Relaxed surfaces of Pt3GeGa2Si3 (Imm2)

Miller indices refer to the conventional cell with roughly a = 4.1 Å, b = 12.4 Å, c = 5.8 Å. A slab's termination, or an adsorbate's site, needn't be the most stable one. Unless it was free, the lattice is the bulk crystal's, which may come from another functional.

A (031) slab (8 Ga, 4 Ge, 12 Pt and 12 Si atoms), relaxed in r2SCAN with the first 18 atoms held:
36
Lattice="4.1306 0 0 2.0653 10.7533 0 0 0 26.1333" pbc="T T F"
Si 2.065 1.223 10.494
Si 4.131 4.74 10.589
Si 2.065 8.383 10.559
Pt 4.131 2.37 11.399
Pt 2.065 5.972 11.374
Pt 4.131 9.582 11.411
Ge 4.131 0.002 12.244
Ga 4.131 7.179 12.234
Ga 2.065 3.579 12.255
Si 4.131 2.395 13.944
Si 2.065 5.988 13.879
Si 4.131 9.505 13.974
Pt 2.065 3.594 14.795
Pt 4.131 7.136 14.783
Pt 2.065 10.738 14.758
Ga 2.065 1.191 15.618
Ge 4.131 4.768 15.629
Ga 2.065 8.345 15.639
Si 2.067 3.573 7.347
Si 4.132 7.197 7.304
Si 2.066 10.744 7.373
Pt 2.068 1.188 8.001
Pt 4.134 4.801 8.035
Pt 2.069 8.358 8.023
Ga 4.134 2.398 8.85
Ge 2.069 5.981 8.856
Ga 4.134 9.561 8.871
Si 2.063 10.734 17.303
Si 2.062 3.55 17.406
Si 4.129 7.214 17.359
Pt 2.063 1.139 18.113
Pt 4.128 4.798 18.112
Pt 2.063 8.398 18.146
Ga 4.13 2.391 18.932
Ga 2.064 5.984 18.959
Ge 4.13 9.549 19.083

A (101) slab (8 Ga, 4 Ge, 12 Pt and 12 Si atoms), relaxed in r2SCAN with the first 18 atoms held:
36
Lattice="7.1571 0 0 -3.5786 6.2263 0 0 0 26.0333" pbc="T T F"
Ge 4.776 0 10.483
Ga 1.197 2.063 10.483
Ga -2.382 4.164 10.483
Pt 2.408 0 11.339
Pt 5.952 2.06 11.315
Pt 2.374 4.166 11.315
Si 0.015 0 12.177
Si 3.569 2.134 12.159
Si -0.01 4.093 12.159
Ge 2.392 0 13.856
Ga 5.97 2.063 13.856
Ga 2.392 4.164 13.856
Pt 0.024 0 14.712
Pt 3.569 2.06 14.688
Pt -0.01 4.166 14.688
Si 1.185 2.134 15.533
Si 4.764 4.093 15.533
Si 4.788 0 15.55
Ge 7.149 0 7.007
Ga 3.588 2.063 7.189
Ga 0.01 4.163 7.189
Pt 4.81 0 8.008
Pt 1.173 2.041 7.98
Pt -2.406 4.186 7.98
Si -1.197 2.11 8.736
Si 2.381 4.116 8.736
Si 2.384 0 8.767
Ge 0.028 0 17.225
Ga 3.587 2.067 17.233
Ga 0.009 4.16 17.233
Pt 4.81 0 18.066
Pt 1.191 2.066 18.062
Pt -2.387 4.16 18.062
Si 2.426 0 18.746
Si -1.202 2.104 18.739
Si 2.376 4.123 18.739

A (010) slab (12 Ga, 6 Ge, 18 Pt and 18 Si atoms), relaxed in r2SCAN with the first 24 atoms held:
54
Lattice="4.1306 0 0 0 11.6898 0 0 0 32.899" pbc="T T F"
Ge 0 0.003 13.336
Si 0 2.937 13.336
Pt 2.065 4.408 13.336
Ge 0 5.848 13.336
Si 0 8.782 13.336
Pt 2.065 10.253 13.336
Pt 0 1.444 15.396
Ga 2.065 2.925 15.399
Pt 0 7.289 15.396
Ga 2.065 8.77 15.399
Si 2.065 5.83 15.47
Si 2.065 11.675 15.47
Si 0 2.907 17.429
Si 0 8.752 17.429
Ga 0 0.003 17.5
Pt 2.065 4.366 17.503
Ga 0 5.848 17.5
Pt 2.065 10.211 17.503
Si 2.065 0.015 19.563
Pt 0 1.485 19.563
Ge 2.065 2.925 19.563
Si 2.065 5.86 19.563
Pt 0 7.33 19.563
Ge 2.065 8.77 19.563
Ge 2.065 2.921 7.196
Si 2.065 0.149 7.427
Pt 0 1.455 7.398
Ga 0 6.032 9.011
Pt 2.065 10.066 9.141
Si 0 3.024 9.237
Pt 2.065 4.476 9.199
Si 0 8.671 9.192
Ga 0 11.526 9.28
Pt 0 1.472 11.248
Si 2.065 5.895 11.192
Si 2.065 11.663 11.185
Ga 2.065 2.947 11.255
Pt 0 7.313 11.349
Ga 2.065 8.749 11.269
Pt 2.065 4.391 21.649
Ga 0 5.87 21.645
Pt 2.065 10.23 21.554
Ga 0 11.663 21.623
Si 0 2.895 21.71
Si 0 8.81 21.714
Ga 2.065 2.749 23.612
Si 2.065 5.935 23.659
Pt 0 7.392 23.705
Si 2.065 11.588 23.712
Pt 0 1.287 23.754
Ga 2.065 8.947 23.889
Si 0 3.05 25.47
Pt 2.065 4.36 25.5
Ge 0 5.822 25.693

A (051) slab (10 Ga, 5 Ge, 15 Pt and 15 Si atoms), relaxed in r2SCAN with the first 17 atoms held:
45
Lattice="4.1306 0 0 2.0653 15.8835 0 0 0 26.0114" pbc="T T F"
Si 4.131 2.702 10.887
Ga 2.065 8.877 11.276
Pt 2.065 4.055 11.463
Si 4.131 15.033 11.692
Ge 4.131 5.38 12.028
Pt 4.131 0.521 12.197
Si 2.065 11.577 12.349
Ga 2.065 1.883 12.78
Pt 4.131 12.89 12.989
Si 4.131 8.079 13.178
Ga 2.065 14.254 13.567
Pt 2.065 9.432 13.754
Si 2.065 4.527 13.984
Ge 4.131 10.757 14.319
Pt 4.131 5.898 14.488
Si 4.131 1.07 14.64
Ga 2.065 7.26 15.071
Si 4.131 4.43 7.41
Pt 2.066 5.73 7.817
Si 2.065 0.857 7.977
Ga 4.129 7.33 8.107
Pt 4.131 2.172 8.441
Si 2.064 13.204 8.792
Ga 2.065 3.508 8.989
Pt 4.129 14.526 9.18
Si 4.13 9.643 9.351
Ge 2.064 15.875 9.729
Pt 2.065 10.965 9.848
Si 2.065 6.307 10.114
Ga 4.13 12.322 10.483
Pt 4.13 7.533 10.782
Pt 2.065 2.339 15.202
Si 4.132 13.562 15.487
Ga 4.131 3.671 15.732
Pt 2.067 14.947 16.071
Si 2.067 9.948 16.313
Pt 4.132 11.336 16.737
Ge 2.068 0.353 16.958
Si 4.131 6.359 17.003
Ga 2.067 12.681 17.297
Pt 2.065 7.696 17.521
Si 2.066 2.878 17.666
Ga 4.13 9.135 18.01
Pt 4.131 4.167 18.132
Ge 2.066 5.534 18.823
